Relaxed surfaces of Ga5Fe2N7 (Imm2)

Miller indices refer to the conventional cell with roughly a = 3.2 Å, b = 22.3 Å, c = 4.5 Å. A slab's termination, or an adsorbate's site, needn't be the most stable one. Unless it was free, the lattice is the bulk crystal's, which may come from another functional.

A (010) slab (4 Fe, 10 Ga and 14 N atoms), relaxed in r2SCAN with the first 12 atoms held:
28
Lattice="5.5075 0 0 1.8607 5.1854 0 0 0 23.7273" pbc="T T F"
Ga 0.004 0 10.267
N 3.681 0.65 10.267
Ga 3.688 2.593 10.267
N 1.857 3.243 10.267
N 0.926 0.65 11.853
Ga 0.93 2.59 11.855
N 4.61 3.242 11.853
Ga 4.614 5.183 11.855
N 3.674 0.645 13.458
Fe 3.674 2.585 13.464
N 1.851 3.238 13.458
Fe 7.358 5.177 13.464
N 3.865 0.78 7.168
N 2.042 3.373 7.168
Fe 3.576 2.515 7.339
Fe 7.26 5.107 7.339
Ga 2.802 0.032 8.624
Ga 0.979 2.625 8.624
N 0.955 0.67 8.663
N 4.639 3.262 8.663
N 0.943 0.663 15.089
Ga 6.436 2.59 15.121
N 4.627 3.256 15.089
Ga 4.613 5.183 15.121
Ga 3.517 2.474 16.45
Ga 7.201 5.067 16.45
N 3.691 0.659 16.679
N 1.868 3.252 16.679

A (010) slab (4 Fe, 10 Ga and 14 N atoms), relaxed in r2SCAN:
28
Lattice="5.5075 0 0 1.8607 5.1854 0 0 0 23.757" pbc="T T F"
N 0.957 0.673 7.068
N 4.641 3.266 7.068
Ga 6.279 2.481 7.312
Ga 4.456 5.073 7.312
Fe 0.009 0.006 8.622
Fe 3.693 2.598 8.622
N 3.702 0.668 8.682
N 1.879 3.26 8.682
Ga 2.776 0.016 10.309
N 0.949 0.668 10.284
Ga 0.953 2.608 10.309
N 4.633 3.26 10.284
Ga 0.037 0.026 11.879
N 3.713 0.675 11.879
Ga 3.721 2.618 11.879
N 1.889 3.268 11.879
Ga 2.776 0.016 13.448
Ga 0.953 2.608 13.448
N 0.949 0.668 13.473
N 4.633 3.26 13.473
Fe 0.009 0.006 15.135
N 3.702 0.668 15.075
Fe 3.693 2.598 15.135
N 1.879 3.26 15.075
Ga 6.279 2.481 16.445
Ga 4.456 5.073 16.445
N 0.957 0.673 16.689
N 4.641 3.266 16.689

A (051) slab (16 Fe, 40 Ga and 56 N atoms), relaxed in r2SCAN with the first 44 atoms held:
112
Lattice="6.3394 0 0 1.5813 15.8762 0 0 0 27.1892" pbc="T T F"
Fe 3.166 11.832 11.164
Fe 6.336 11.832 11.164
N 3.161 13.781 11.498
N 6.331 13.781 11.498
Ga 1.583 9.107 11.602
Ga 4.753 9.107 11.602
N 1.583 11.036 11.946
N 4.752 11.036 11.946
Ga 3.169 6.394 12.06
Ga 6.339 6.394 12.06
N 3.168 8.312 12.39
N 6.338 8.312 12.39
Ga 1.584 3.673 12.525
Ga 4.754 3.673 12.525
N 1.584 5.597 12.851
N 4.754 5.597 12.851
Fe 3.169 0.933 12.978
Fe 6.339 0.933 12.978
N 3.169 2.88 13.315
N 6.339 2.88 13.315
Ga 3.162 14.091 13.42
Ga 6.332 14.091 13.42
N 1.586 0.146 13.769
N 4.755 0.146 13.769
Ga 1.578 11.372 13.88
Ga 4.747 11.372 13.88
N 1.577 13.292 14.202
N 4.747 13.292 14.202
Fe 3.168 8.636 14.339
Fe 6.338 8.636 14.339
N 3.162 10.586 14.673
N 6.332 10.586 14.673
Ga 1.584 5.911 14.777
Ga 4.754 5.911 14.777
N 1.584 7.84 15.121
N 4.754 7.84 15.121
Ga 3.17 3.198 15.235
Ga 6.34 3.198 15.235
N 3.169 5.116 15.565
N 6.339 5.116 15.565
Ga 1.586 0.478 15.7
Ga 4.755 0.478 15.7
N 1.586 2.401 16.027
N 4.755 2.401 16.027
N 3.167 4.166 7.43
N 6.336 4.166 7.43
Ga 1.582 5.229 7.496
Ga 4.752 5.229 7.496
Ga 3.167 2.367 7.857
Ga 6.337 2.367 7.857
N 1.582 1.383 8.208
N 4.751 1.383 8.208
Fe 3.169 15.313 8.226
Fe 6.339 15.313 8.226
N 3.168 11.583 8.537
N 6.338 11.583 8.537
Ga 1.584 12.531 8.474
Ga 4.753 12.531 8.474
N 1.584 14.362 8.714
N 4.754 14.362 8.714
Ga 3.168 9.86 9.243
Ga 6.338 9.86 9.243
Ga 1.584 6.894 9.295
Ga 4.754 6.894 9.295
N 1.583 8.888 9.576
N 4.753 8.888 9.576
Fe 3.17 4.156 9.843
Fe 6.34 4.156 9.843
N 3.169 6.221 10.154
N 6.338 6.221 10.154
Ga 1.58 1.474 10.271
Ga 4.75 1.474 10.271
N 1.585 3.377 10.591
N 4.755 3.377 10.591
Ga 1.576 14.603 10.747
Ga 4.746 14.603 10.747
N 3.165 0.654 10.997
N 6.335 0.654 10.997
Fe 1.568 13.615 16.16
Fe 4.738 13.615 16.16
N 1.587 15.546 16.471
N 4.757 15.546 16.471
Ga 3.161 10.864 16.61
Ga 6.331 10.864 16.61
N 3.149 12.783 16.892
N 6.318 12.783 16.892
Ga 1.581 8.091 17.109
Ga 4.751 8.091 17.109
Fe 3.168 5.432 17.437
Fe 6.338 5.432 17.437
N 1.577 10.02 17.375
N 4.746 10.02 17.375
N 3.166 7.151 17.651
N 6.336 7.151 17.651
N 1.584 4.788 17.858
N 4.753 4.788 17.858
Ga 1.585 2.684 18.014
Ga 4.755 2.684 18.014
Ga 3.175 0.122 18.452
Ga 6.345 0.122 18.452
N 3.17 1.98 18.693
N 6.339 1.98 18.693
Ga 3.163 13.066 18.871
Ga 6.332 13.066 18.871
N 3.171 14.999 18.943
N 6.341 14.999 18.943
Fe 1.575 10.441 19.26
Fe 4.744 10.441 19.26
N 1.577 12.18 19.425
N 4.747 12.18 19.425
N 3.16 9.871 19.656
N 6.33 9.871 19.656

A (101) slab (8 Fe, 20 Ga and 28 N atoms, net moment 2 μB), relaxed in r2SCAN with the first 28 atoms held:
56
Lattice="5.5075 0 0 -2.7538 11.1898 0 0 0 22.5826" pbc="T T F"
N 1.82 0 9.669
N 4.573 1.586 9.669
N 1.813 3.191 9.674
N -0.935 4.809 9.663
N 1.819 6.381 9.663
N -0.941 7.999 9.674
N 1.819 9.604 9.669
Ga 3.651 0 10.319
Ga 0.892 1.587 10.322
Fe 3.637 3.197 10.327
Ga 0.89 4.8 10.317
Ga 3.644 6.39 10.317
Fe 0.883 7.993 10.327
Ga -1.861 9.602 10.322
N 3.643 0 12.262
N 0.888 1.586 12.262
N 3.637 3.191 12.266
N 0.888 4.809 12.255
N 3.642 6.381 12.255
N 0.883 7.999 12.266
N -1.865 9.604 12.262
Ga 5.474 0 12.912
Ga 2.716 1.587 12.914
Fe -0.047 3.197 12.92
Ga 2.714 4.8 12.909
Ga -0.04 6.39 12.909
Fe 2.707 7.993 12.92
Ga -0.038 9.602 12.914
N 2.696 11.177 7.131
N 2.655 1.757 7.344
N 0.159 3.208 7.334
N 2.636 4.633 7.324
N -0.149 6.485 7.267
N 2.851 7.898 7.292
N -0.053 9.486 7.337
Ga 4.62 1.553 7.691
Ga -0.948 4.807 7.71
Ga 1.748 6.395 7.698
Fe -0.948 8.01 7.747
Ga 1.86 9.583 7.666
Ga -1.024 11.16 7.68
Fe 1.822 3.187 7.784
N -0.094 3.166 14.849
N 2.754 1.575 14.921
N 2.762 4.847 14.914
N -0.025 6.34 14.915
N 2.666 8.033 14.923
N 0.004 9.637 14.921
N 2.729 11.184 14.892
Ga 1.808 0.013 15.248
Ga 1.807 6.409 15.236
Fe -0.951 7.993 15.242
Fe 1.772 3.212 15.263
Ga 4.579 1.592 15.642
Ga -0.924 4.746 15.644
Ga 1.81 9.625 15.663

A (071) slab (16 Fe, 40 Ga and 56 N atoms, net moment 2.3 μB), relaxed in r2SCAN with the first 56 atoms held:
112
Lattice="6.3394 0 0 -1.5897 19.3346 0 0 0 22.629" pbc="T T F"
Fe 0 1.813 9.692
Fe 3.169 1.813 9.692
Ga 1.584 4.59 9.695
Ga 4.754 4.59 9.695
Ga -0.001 7.35 9.683
Ga 3.169 7.35 9.683
Ga 1.583 10.102 9.677
Ga 4.753 10.102 9.677
Fe -0.003 12.862 9.693
Fe 3.166 12.862 9.693
Ga 1.576 15.636 9.689
Ga 4.746 15.636 9.689
Ga -0.009 18.393 9.682
Ga 3.161 18.393 9.682
N 1.586 0.907 10.343
N 4.755 0.907 10.343
N 0 3.678 10.344
N 3.169 3.678 10.344
N 1.584 6.434 10.333
N 4.754 6.434 10.333
N -0.002 9.188 10.324
N 3.168 9.188 10.324
N 1.583 11.948 10.333
N 4.752 11.948 10.333
N -0.009 14.73 10.343
N 3.161 14.73 10.343
N 1.575 17.477 10.322
N 4.745 17.477 10.322
Ga 1.586 0.917 12.303
Ga 4.755 0.917 12.303
Ga 0.001 3.676 12.291
Ga 3.17 3.676 12.291
Ga 1.584 6.428 12.284
Ga 4.754 6.428 12.284
Fe -0.002 9.188 12.3
Fe 3.168 9.188 12.3
Ga 1.578 11.962 12.296
Ga 4.747 11.962 12.296
Ga -0.008 14.719 12.289
Ga 3.162 14.719 12.289
Fe 1.581 17.474 12.3
Fe 4.751 17.474 12.3
N 1.586 2.76 12.941
N 4.755 2.76 12.941
N 0 5.514 12.931
N 3.169 5.514 12.931
N 1.584 8.274 12.941
N 4.754 8.274 12.941
N -0.007 11.056 12.95
N 3.162 11.056 12.95
N 1.577 13.803 12.929
N 4.747 13.803 12.929
N 0.001 0.004 12.952
N 3.171 0.004 12.952
N -0.003 16.567 12.95
N 3.167 16.567 12.95
N -0.006 1.9 6.741
Ga 1.553 8.342 6.931
Ga 0.036 10.971 6.912
Ga 3.152 11.006 6.942
Ga 1.575 19.32 6.913
Ga 1.574 2.759 7.177
Ga 4.755 2.761 7.179
Fe -0.002 5.53 7.31
Fe 3.165 5.516 7.329
Ga 4.74 8.31 7.346
Ga 1.578 13.783 7.339
Ga 4.758 13.766 7.332
Fe -0.01 16.6 7.318
Fe 3.182 16.601 7.331
Ga -0.002 0.149 7.408
N 3.165 1.834 7.556
N 0.001 12.817 7.572
N 3.166 12.84 7.597
N 1.574 4.543 7.675
N 4.758 4.546 7.678
N 0 7.424 7.686
N 3.138 7.42 7.654
N 1.599 10.148 7.713
N 4.759 10.16 7.661
N 1.582 15.601 7.659
N 4.756 15.581 7.659
N -0.01 18.506 7.674
N 3.165 18.506 7.668
Fe -0.001 5.56 14.84
Fe 3.169 5.552 14.84
Fe 1.581 13.801 14.839
Fe 4.751 13.797 14.839
Ga 1.515 2.749 14.922
Ga 4.825 2.749 14.922
Ga 1.583 8.307 14.98
Ga 4.751 8.308 14.98
Ga -0.005 10.967 14.969
Ga 3.164 10.969 14.968
Ga -0.009 16.544 14.978
Ga 3.173 16.542 14.976
Ga 1.579 19.227 15.023
Ga 0.003 -0.001 15.077
N 1.582 4.817 15.164
N 4.756 4.817 15.165
N -0.003 13.073 15.155
N 3.164 13.073 15.155
N 3.17 1.854 15.294
N -0.003 7.219 15.309
N 3.167 7.214 15.306
N 4.752 15.448 15.308
N 1.582 15.454 15.303
N 0.001 1.878 15.52
N 1.58 10.12 15.484
N 4.749 10.12 15.484
N -0.015 18.342 15.461
N 3.177 18.343 15.455
